Relaxed crystal structures

Cr2Te2BrCl (Pmm2), relaxed in r2SCAN+rVV10:
{"group": "Pmm2", "cell": {"a": 3.685, "b": 5.474, "c": 7.568}, "sites": [["Cr", "1a", 0, 0, 0], ["Cr", "1d", 0.5, 0.5, 0.317], ["Te", "1b", 0, 0.5, 0.0554], ["Te", "1c", 0.5, 0, 0.2635], ["Br", "1b", 0, 0.5, 0.5447], ["Cl", "1c", 0.5, 0, 0.7955]]}

CrBrCl (Cm), relaxed in r2SCAN+rVV10:
{"group": "Cm", "cell": {"a": 6.965, "b": 3.515, "c": 6.009, "beta": 94.43}, "sites": [["Cr", "2a", 0, 0, 0], ["Br", "2a", 0.6537, 0, 0.2565], ["Cl", "2a", 0.3587, 0, 0.7711]]}

CrBrClF (P-1), relaxed in r2SCAN+rVV10:
{"group": "P-1", "cell": {"a": 5.579, "b": 5.863, "c": 6.532, "alpha": 118.02, "beta": 84.71, "gamma": 115.83}, "sites": [["Cr", "2i", 0.8409, 0.1536, -0.0011], ["F", "2i", 0.1457, 0.2161, 0.1745], ["Cl", "2i", 0.5449, 1.0084, 0.2403], ["Br", "2i", 0.8794, 0.646, 0.2516]]}

Cr2BrCl2F (Pm), relaxed in r2SCAN+rVV10:
{"group": "Pm", "cell": {"a": 6.66, "b": 3.36, "c": 6.021, "beta": 96.39}, "sites": [["Cr", "1a", 0, 0, 0], ["Cr", "1b", 0.4765, 0.5, -0.008], ["F", "1b", 0.1334, 0.5, 0.1461], ["Br", "1a", 0.6341, 0, 0.2634], ["Cl", "1b", 0.8258, 0.5, 0.7731], ["Cl", "1a", 0.3244, 0, 0.7495]]}

Cr2BrCl4F (P1), relaxed in r2SCAN+rVV10:
{"group": "P1", "cell": {"a": 5.765, "b": 5.864, "c": 6.119, "alpha": 96.59, "beta": 73.45, "gamma": 117.49}, "sites": [["Cr", "1a", 0.835, 0.16, 0], ["Cr", "1a", 0.1604, 0.8403, -0.0006], ["F", "1a", 0.0515, 0.0982, 0.1587], ["Cl", "1a", 0.9209, 0.8547, 0.7561], ["Cl", "1a", 0.4286, 0.8592, 0.2331], ["Cl", "1a", 0.5647, 0.1595, 0.7792], ["Br", "1a", 0.7673, 0.4969, 0.2571], ["Cl", "1a", 0.2203, 0.5038, 0.7853]]}

Cr2IBrCl2 (Pm), relaxed in r2SCAN+rVV10:
{"group": "Pm", "cell": {"a": 7.022, "b": 3.607, "c": 6.33, "beta": 92.5}, "sites": [["Cr", "1a", 0, 0, 0], ["Cr", "1b", 0.4785, 0.5, -0.0086], ["Cl", "1b", 0.1346, 0.5, 0.2128], ["I", "1a", 0.6343, 0, 0.2654], ["Br", "1b", 0.8564, 0.5, 0.7602], ["Cl", "1a", 0.3467, 0, 0.7772]]}

Cr2IBrCl2 (Pm), relaxed in r2SCAN+rVV10:
{"group": "Pm", "cell": {"a": 6.994, "b": 3.606, "c": 7.154, "beta": 116.76}, "sites": [["Cr", "1a", 0, 0, 0], ["Cr", "1b", 0.4862, 0.5, -0.0016], ["Cl", "1b", 0.2248, 0.5, 0.2096], ["I", "1a", 0.7543, 0, 0.2718], ["Br", "1b", 0.754, 0.5, 0.7639], ["Cl", "1a", 0.2667, 0, 0.7843]]}
